Relaxed crystal structures

Hf3Te4 (P63/m), relaxed in r2SCAN+rVV10:
{"group": "P6_3/m", "cell": {"a": 10.894, "c": 3.927}, "sites": [["Hf", "6h", 0.4914, 0.1245, 0.25], ["Te", "2c", "1/3", "2/3", 0.25], ["Te", "6h", 0.3411, 0.2878, 0.25]]}

Hf3Te4 (C2/m), relaxed in r2SCAN+rVV10:
{"group": "C2/m", "cell": {"a": 14.96, "b": 3.882, "c": 7.231, "beta": 118.79}, "sites": [["Hf", "2a", 0, 0, 0], ["Hf", "4i", 0.2489, 0, 0.3067], ["Te", "4i", 0.1016, 0, 0.449], ["Te", "4i", 0.3629, 0, 0.039]]}

Hf3Te4 (C2/m), relaxed in LDA:
{"group": "C2/m", "cell": {"a": 14.696, "b": 3.779, "c": 7.129, "beta": 118.49}, "sites": [["Hf", "2a", 0, 0, 0], ["Hf", "4i", 0.2487, 0, 0.3044], ["Te", "4i", 0.1001, 0, 0.4479], ["Te", "4i", 0.3627, 0, 0.0443]]}

CuGa2Te4 (I-4), relaxed in r2SCAN+rVV10:
{"group": "I-4", "cell": {"a": 5.863, "c": 11.663}, "sites": [["Cu", "2a", 0, 0, 0], ["Ga", "2b", 0, 0, 0.5], ["Ga", "2c", 0, 0.5, 0.25], ["Te", "8g", 0.2644, 0.2227, 0.1316]]}
